Relaxed structures: R-3m CaCN2(11-20) on P63/mmc MoTe2(0001)

3 cells of CaCN2(11-20) on 8 of MoTe2(0001), with [1-100] along [1-100]; the film is strained by −3.3% and −4.4% in the plane and +3.7% along its normal. The learned potential PET-MAD placed the film on the substrate, for up to three pairs of terminations. DFT then relaxed up to 6 Å on each side of the interface, with the rest of the substrate held and the rest of the film rigid, and the same atoms of each slab alone.

The interface (30 C, 30 Ca, 32 Mo, 60 N and 64 Te atoms), relaxed in r2SCAN+rVV10:
216
Lattice="0 6.1415 0 -14.1833 0 0 0 0 60.48" pbc="T T F"
Te -12.415 1.024 7.687
Te -8.869 1.024 7.687
Te -5.324 1.024 7.687
Te -1.778 1.024 7.687
Te -10.642 4.094 7.687
Te -7.097 4.094 7.687
Te -3.551 4.094 7.687
Te -0.005 4.094 7.687
Mo -10.644 2.048 9.477
Mo -7.099 2.048 9.477
Mo -3.553 2.048 9.477
Mo -0.007 2.048 9.477
Mo -12.417 5.119 9.477
Mo -8.871 5.119 9.477
Mo -5.326 5.119 9.477
Mo -1.78 5.119 9.477
Te -12.416 1.024 11.271
Te -8.87 1.024 11.271
Te -5.325 1.024 11.271
Te -1.779 1.024 11.271
Te -10.643 4.094 11.271
Te -7.098 4.094 11.271
Te -3.552 4.094 11.271
Te -0.006 4.094 11.271
Te -10.637 2.047 14.749
Te -7.092 2.047 14.749
Te -3.546 2.047 14.749
Te 0 2.047 14.749
Te -12.41 5.118 14.749
Te -8.865 5.118 14.749
Te -5.319 5.118 14.749
Te -1.773 5.118 14.749
Mo -12.41 1.024 16.544
Mo -8.865 1.024 16.544
Mo -5.319 1.024 16.544
Mo -1.773 1.024 16.544
Mo -10.637 4.094 16.544
Mo -7.092 4.094 16.544
Mo -3.546 4.094 16.544
Mo 0 4.094 16.544
Te -10.637 2.047 18.339
Te -7.092 2.047 18.339
Te -3.546 2.047 18.339
Te 0 2.047 18.339
Te -12.41 5.118 18.339
Te -8.865 5.118 18.339
Te -5.319 5.118 18.339
Te -1.773 5.118 18.339
Te -12.41 1.024 21.868
Te -8.865 1.024 21.868
Te -5.319 1.024 21.868
Te -1.773 1.024 21.868
Te -10.637 4.094 21.868
Te -7.092 4.094 21.868
Te -3.546 4.094 21.868
Te 0 4.094 21.868
Mo -10.637 2.047 23.664
Mo -7.092 2.047 23.664
Mo -3.546 2.047 23.664
Mo 0 2.047 23.664
Mo -12.41 5.118 23.664
Mo -8.865 5.118 23.664
Mo -5.319 5.118 23.664
Mo -1.773 5.118 23.664
Te -12.41 1.024 25.459
Te -8.865 1.024 25.459
Te -5.319 1.024 25.459
Te -1.773 1.024 25.459
Te -10.637 4.094 25.459
Te -7.092 4.094 25.459
Te -3.546 4.094 25.459
Te 0 4.094 25.459
Te -7.083 2.038 28.941
Te -3.541 2.039 28.93
Te -14.174 2.055 28.939
Te -12.405 5.115 28.938
Te -8.857 5.11 28.94
Te -5.317 5.115 28.938
Te -10.623 2.042 28.961
Te -1.75 5.119 28.955
Mo -12.421 1.014 30.731
Mo -8.833 1.002 30.744
Mo -5.314 1.022 30.737
Mo -1.763 1.045 30.734
Mo -10.638 4.112 30.74
Mo -7.087 4.083 30.734
Mo -3.544 4.085 30.718
Mo -14.154 4.085 30.751
Te -10.624 2.041 32.49
Te -7.075 2.044 32.547
Te -3.544 2.054 32.513
Te -8.858 5.095 32.534
Te -5.3 5.107 32.52
Te -1.77 5.121 32.499
Te -14.177 2.039 32.554
Te -12.399 5.134 32.55
N -11.92 3.66 35.51
N -7.197 5.84 35.46
N -2.459 1.673 35.556
C -3.668 1.786 35.733
C -13.125 3.778 35.706
Ca -6.15 3.807 35.697
C -8.4 5.87 35.702
Ca -10.846 1.678 35.779
Ca -1.402 5.812 35.778
N -4.873 1.921 35.884
N -0.14 3.922 35.903
N -9.602 5.91 35.929
N -12.172 0.717 37.42
N -7.448 2.841 37.372
N -2.726 4.838 37.422
Ca -6.261 0.756 37.45
C -8.658 2.763 37.531
Ca -1.518 2.773 37.492
Ca -10.997 4.776 37.482
C -3.944 4.812 37.526
C -13.386 0.691 37.56
N -5.16 4.787 37.63
N -0.414 0.667 37.697
N -9.865 2.683 37.688
N -2.833 1.814 39.328
N -12.283 3.835 39.329
N -7.554 5.928 39.304
Ca -11.173 1.721 39.445
C -4.054 1.78 39.405
C -13.504 3.81 39.419
Ca -6.453 3.804 39.421
Ca -1.733 5.835 39.445
C -8.774 5.864 39.398
N -5.275 1.739 39.486
N -0.539 3.779 39.511
N -9.991 5.794 39.495
C -13.582 0.728 41.307
N -12.366 0.74 41.31
Ca -6.491 0.725 41.307
N -0.616 0.713 41.308
N -10.071 2.76 41.308
C -8.854 2.775 41.307
N -7.638 2.787 41.31
Ca -1.764 2.772 41.307
Ca -11.219 4.819 41.307
N -5.343 4.807 41.308
C -4.127 4.823 41.307
N -2.911 4.834 41.31
Ca -11.219 1.749 43.209
N -5.343 1.736 43.209
C -4.127 1.752 43.208
N -2.911 1.763 43.211
C -13.582 3.799 43.208
N -12.366 3.811 43.211
Ca -6.491 3.796 43.209
N -0.616 3.784 43.209
N -10.071 5.831 43.209
C -8.854 5.846 43.208
Ca -1.764 5.843 43.209
N -7.638 5.858 43.211
C -13.582 0.728 45.11
N -12.366 0.74 45.112
Ca -6.491 0.725 45.11
N -0.616 0.713 45.111
N -10.071 2.76 45.111
C -8.854 2.775 45.11
N -7.638 2.787 45.112
Ca -1.764 2.772 45.11
Ca -11.219 4.819 45.11
N -5.343 4.807 45.111
C -4.127 4.823 45.11
N -2.911 4.834 45.112
Ca -11.219 1.749 47.011
N -5.343 1.736 47.012
C -4.127 1.752 47.011
N -2.911 1.763 47.014
C -13.582 3.799 47.011
N -12.366 3.811 47.014
Ca -6.491 3.796 47.011
N -0.616 3.784 47.012
N -10.071 5.831 47.012
C -8.854 5.846 47.011
Ca -1.764 5.843 47.011
N -7.638 5.858 47.014
C -13.579 0.726 48.949
Ca -6.484 0.725 48.885
N -0.617 0.676 48.942
N -10.073 2.723 48.942
C -8.852 2.773 48.949
Ca -1.756 2.772 48.885
Ca -11.211 4.819 48.885
N -5.345 4.77 48.942
C -4.124 4.82 48.949
N -12.358 0.775 48.951
N -7.63 2.822 48.951
N -2.903 4.869 48.951
N -5.328 1.718 50.778
C -4.111 1.753 50.781
N -2.894 1.786 50.796
C -13.566 3.8 50.781
N -12.349 3.833 50.796
N -0.6 3.765 50.778
N -10.055 5.812 50.778
C -8.838 5.847 50.781
N -7.621 5.88 50.796
Ca -11.21 1.746 50.918
Ca -6.482 3.794 50.918
Ca -1.754 5.841 50.918
Ca -6.457 0.727 52.573
Ca -1.73 2.774 52.573
Ca -11.185 4.821 52.573
N -12.35 0.612 52.749
N -7.622 2.659 52.749
N -2.894 4.706 52.749
C -13.569 0.717 52.77
N -0.606 0.818 52.758
C -8.841 2.765 52.77
N -10.061 2.865 52.758
C -4.113 4.812 52.77
N -5.334 4.912 52.758

The strained slab of R-3m CaCN2(11-20) alone (30 C, 30 Ca and 60 N atoms), relaxed in r2SCAN+rVV10:
120
Lattice="0 6.1415 0 -14.1833 0 0 0 0 30.72" pbc="T T F"
N -2.503 1.621 6.726
N -11.955 3.692 6.732
N -7.222 5.781 6.727
C -3.707 1.756 6.909
C -13.165 3.783 6.908
C -8.432 5.86 6.908
Ca -10.867 1.724 7.026
Ca -6.146 3.805 7.027
Ca -1.41 5.803 7.025
N -4.906 1.911 7.113
N -0.187 3.893 7.101
N -9.638 5.957 7.106
Ca -6.279 0.746 8.699
N -12.181 0.759 8.669
N -7.456 2.832 8.667
Ca -1.561 2.75 8.696
Ca -11.011 4.811 8.699
N -2.726 4.84 8.669
C -13.396 0.71 8.796
C -8.67 2.775 8.797
C -3.942 4.817 8.799
N -0.425 0.661 8.921
N -9.882 2.717 8.924
N -5.155 4.796 8.927
N -2.83 1.8 10.581
N -12.286 3.858 10.579
N -7.558 5.921 10.576
Ca -11.173 1.742 10.7
N -5.272 1.734 10.735
C -4.052 1.77 10.657
C -13.508 3.809 10.652
Ca -6.447 3.803 10.699
N -0.545 3.755 10.726
N -9.999 5.81 10.73
Ca -1.715 5.83 10.699
C -8.779 5.868 10.652
C -13.566 0.732 12.57
N -12.35 0.743 12.572
Ca -6.475 0.729 12.57
N -0.599 0.716 12.571
N -10.054 2.763 12.571
C -8.838 2.779 12.57
N -7.622 2.79 12.572
Ca -1.747 2.776 12.57
Ca -11.203 4.823 12.57
N -5.327 4.811 12.571
C -4.11 4.826 12.57
N -2.894 4.838 12.572
N -5.327 1.74 14.472
Ca -11.203 1.752 14.471
C -4.11 1.755 14.471
N -2.894 1.767 14.474
C -13.566 3.802 14.471
N -12.35 3.814 14.474
Ca -6.475 3.799 14.471
N -0.599 3.787 14.472
N -10.054 5.834 14.472
C -8.838 5.849 14.471
Ca -1.747 5.846 14.471
N -7.622 5.861 14.474
C -13.566 0.732 16.372
N -12.35 0.743 16.375
Ca -6.475 0.729 16.372
N -0.599 0.716 16.373
N -10.054 2.763 16.373
C -8.838 2.779 16.372
N -7.622 2.79 16.375
Ca -1.747 2.776 16.372
Ca -11.203 4.823 16.372
N -5.327 4.811 16.373
C -4.11 4.826 16.372
N -2.894 4.838 16.375
N -5.327 1.74 18.274
Ca -11.203 1.752 18.273
C -4.11 1.755 18.273
N -2.894 1.767 18.276
C -13.566 3.802 18.273
N -12.35 3.814 18.276
Ca -6.475 3.799 18.273
N -0.599 3.787 18.274
N -10.054 5.834 18.274
C -8.838 5.849 18.273
Ca -1.747 5.846 18.273
N -7.622 5.861 18.276
Ca -6.467 0.728 20.148
Ca -1.739 2.776 20.148
Ca -11.195 4.823 20.148
C -13.563 0.729 20.212
N -0.601 0.679 20.205
N -12.342 0.778 20.214
N -10.056 2.727 20.205
C -8.835 2.776 20.212
N -7.614 2.825 20.214
N -5.328 4.774 20.205
C -4.107 4.823 20.212
N -2.886 4.873 20.214
N -5.311 1.721 22.04
C -4.094 1.756 22.044
C -13.549 3.804 22.044
N -0.583 3.768 22.04
N -10.039 5.815 22.04
C -8.822 5.851 22.044
N -2.877 1.789 22.059
N -12.333 3.836 22.059
N -7.605 5.883 22.059
Ca -11.193 1.75 22.18
Ca -6.465 3.797 22.18
Ca -1.738 5.844 22.18
Ca -6.441 0.73 23.835
Ca -1.713 2.777 23.835
Ca -11.168 4.824 23.835
N -12.333 0.615 24.012
C -13.552 0.721 24.032
N -0.589 0.821 24.02
N -7.606 2.662 24.012
C -8.824 2.768 24.032
N -10.045 2.868 24.02
N -2.878 4.71 24.012
C -4.097 4.815 24.032
N -5.317 4.916 24.02
